Relaxed structures from a DFT study of SiCl2 adsorbed on Si-terminated CoSi2(111)

They can include metastable forms and reference structures, such as a clean host or a free molecule. Learned potentials proposed many of the starting structures, and made any amorphous part.

A slab (Cl2Co36Si73), relaxed in rev-vdW-DF2 with the first 54 atoms held:
111
Lattice="11.3475 0 0 -5.6737 9.8272 0 0 0 27.5" pbc="T T F"
Si 0 2.184 6
Si 3.783 2.184 6
Si 7.565 2.184 6
Si -1.891 5.46 6
Si 1.891 5.46 6
Si 5.674 5.46 6
Si -3.782 8.735 6
Si 0 8.735 6
Si 3.783 8.735 6
Co 1.891 1.092 6.772
Co 5.674 1.092 6.772
Co 9.456 1.092 6.772
Co 0 4.368 6.772
Co 3.783 4.368 6.772
Co 7.565 4.368 6.772
Co -1.891 7.643 6.772
Co 1.891 7.643 6.772
Co 5.674 7.643 6.772
Si 0 0 7.544
Si 3.783 0 7.544
Si 7.565 0 7.544
Si -1.891 3.276 7.544
Si 1.891 3.276 7.544
Si 5.674 3.276 7.544
Si -3.783 6.552 7.544
Si 0 6.552 7.544
Si 3.783 6.552 7.544
Si 1.891 1.092 9.088
Si 5.674 1.092 9.088
Si 9.456 1.092 9.088
Si 0 4.368 9.088
Si 3.783 4.368 9.088
Si 7.565 4.368 9.088
Si -1.891 7.643 9.088
Si 1.891 7.643 9.088
Si 5.674 7.643 9.088
Co 0 0 9.861
Co 3.783 0 9.861
Co 7.565 0 9.861
Co -1.891 3.276 9.861
Co 1.891 3.276 9.861
Co 5.674 3.276 9.861
Co -3.783 6.552 9.861
Co 0 6.552 9.861
Co 3.783 6.552 9.861
Si 0 2.184 10.633
Si 3.783 2.184 10.633
Si 7.565 2.184 10.633
Si -1.891 5.46 10.633
Si 1.891 5.46 10.633
Si 5.674 5.46 10.633
Si -3.782 8.735 10.633
Si 0 8.735 10.633
Si 3.783 8.735 10.633
Si -1.872 3.251 12.197
Si 1.931 3.253 12.194
Si 5.706 3.254 12.192
Si -3.752 6.534 12.186
Si 0.032 6.548 12.197
Si 3.811 6.536 12.188
Si -5.646 9.811 12.188
Si -1.855 9.811 12.192
Si 1.918 9.812 12.176
Co 0.032 2.168 12.93
Co 3.821 2.162 12.947
Co -1.865 5.445 12.931
Co 1.921 5.441 12.93
Co 5.701 5.443 12.932
Co -3.754 8.721 12.933
Co 3.809 8.721 12.936
Co 7.582 2.158 12.964
Co 0.032 8.734 12.964
Si 1.916 1.078 13.71
Si 9.481 1.077 13.705
Si 0.022 4.356 13.703
Si 3.808 4.354 13.71
Si 7.587 4.351 13.705
Si -1.865 7.633 13.706
Si 1.917 7.63 13.705
Si 5.699 7.629 13.697
Si 5.696 1.08 13.767
Si 0.021 2.173 15.242
Si 1.912 5.449 15.242
Si -1.875 5.452 15.245
Si 5.691 5.463 15.237
Si -3.776 8.72 15.237
Si 3.829 8.71 15.235
Si 7.563 2.144 15.288
Si 3.797 2.177 15.255
Si 0.035 8.759 15.288
Co 1.909 1.089 16.018
Co 9.479 1.078 16.002
Co 0.019 4.358 16.007
Co 3.795 4.355 16.018
Co 7.579 4.353 16.002
Co -1.87 7.64 16.003
Co 1.915 7.633 16.002
Co 5.696 7.632 16.009
Co 5.639 1.114 16.193
Si -1.871 3.276 16.663
Si 1.891 3.277 16.696
Si 5.676 3.338 16.679
Si -3.762 6.541 16.687
Si 0.012 6.535 16.663
Si 3.798 6.54 16.685
Si -5.654 9.821 16.685
Si -1.942 9.796 16.679
Si 2.02 9.754 16.771
Si 6.142 0.828 18.329
Cl 6.904 2.263 19.625
Cl -0.397 9.286 19.63

A slab (Cl2Co36Si73), relaxed in rev-vdW-DF2 with the first 54 atoms held:
111
Lattice="11.3475 0 0 -5.6737 9.8272 0 0 0 27.5" pbc="T T F"
Si 0 2.184 6
Si 3.783 2.184 6
Si 7.565 2.184 6
Si -1.891 5.46 6
Si 1.891 5.46 6
Si 5.674 5.46 6
Si -3.782 8.735 6
Si 0 8.735 6
Si 3.783 8.735 6
Co 1.891 1.092 6.772
Co 5.674 1.092 6.772
Co 9.456 1.092 6.772
Co 0 4.368 6.772
Co 3.783 4.368 6.772
Co 7.565 4.368 6.772
Co -1.891 7.643 6.772
Co 1.891 7.643 6.772
Co 5.674 7.643 6.772
Si 0 0 7.544
Si 3.783 0 7.544
Si 7.565 0 7.544
Si -1.891 3.276 7.544
Si 1.891 3.276 7.544
Si 5.674 3.276 7.544
Si -3.783 6.552 7.544
Si 0 6.552 7.544
Si 3.783 6.552 7.544
Si 1.891 1.092 9.088
Si 5.674 1.092 9.088
Si 9.456 1.092 9.088
Si 0 4.368 9.088
Si 3.783 4.368 9.088
Si 7.565 4.368 9.088
Si -1.891 7.643 9.088
Si 1.891 7.643 9.088
Si 5.674 7.643 9.088
Co 0 0 9.861
Co 3.783 0 9.861
Co 7.565 0 9.861
Co -1.891 3.276 9.861
Co 1.891 3.276 9.861
Co 5.674 3.276 9.861
Co -3.783 6.552 9.861
Co 0 6.552 9.861
Co 3.783 6.552 9.861
Si 0 2.184 10.633
Si 3.783 2.184 10.633
Si 7.565 2.184 10.633
Si -1.891 5.46 10.633
Si 1.891 5.46 10.633
Si 5.674 5.46 10.633
Si -3.782 8.735 10.633
Si 0 8.735 10.633
Si 3.783 8.735 10.633
Si -1.865 3.262 12.188
Si 1.919 3.26 12.185
Si 5.703 3.274 12.196
Si -3.758 6.538 12.176
Si 0.025 6.537 12.188
Si 3.816 6.537 12.192
Si -5.644 9.807 12.192
Si -1.874 9.804 12.196
Si 1.929 9.806 12.194
Co 0.025 2.169 12.932
Co 3.806 2.171 12.931
Co 7.592 2.167 12.931
Co -1.868 5.447 12.936
Co 1.917 5.447 12.932
Co 0.029 8.722 12.93
Co 3.819 8.715 12.947
Co 5.703 5.46 12.964
Co -3.768 8.711 12.963
Si 1.911 1.077 13.705
Si 5.693 1.082 13.703
Si 9.479 1.08 13.71
Si 0.023 4.355 13.697
Si 3.806 4.359 13.705
Si 7.588 4.356 13.705
Si -1.869 7.63 13.705
Si 1.913 7.631 13.71
Si 5.693 7.633 13.767
Si 0.013 2.19 15.236
Si 3.795 2.178 15.245
Si 7.581 2.175 15.242
Si -1.85 5.437 15.235
Si 1.893 5.446 15.237
Si 0.017 8.727 15.242
Si 5.704 5.485 15.287
Si -3.789 8.697 15.287
Si 3.793 8.73 15.255
Co 1.901 1.079 16.002
Co 5.688 1.085 16.008
Co 9.464 1.082 16.018
Co 0.017 4.359 16.009
Co 3.799 4.367 16.003
Co 7.584 4.36 16.002
Co -1.874 7.632 16.002
Co 1.905 7.643 16.018
Co 5.635 7.667 16.194
Si 3.799 0.002 16.663
Si 7.56 0.004 16.695
Si -0.002 0.063 16.678
Si -1.88 3.266 16.684
Si 1.907 3.267 16.687
Si 5.681 3.262 16.663
Si 0.015 6.548 16.684
Si 3.727 6.522 16.679
Si -3.658 6.481 16.771
Si 6.132 7.379 18.329
Cl 5.271 6.004 19.628
Cl -4.464 8.818 19.626
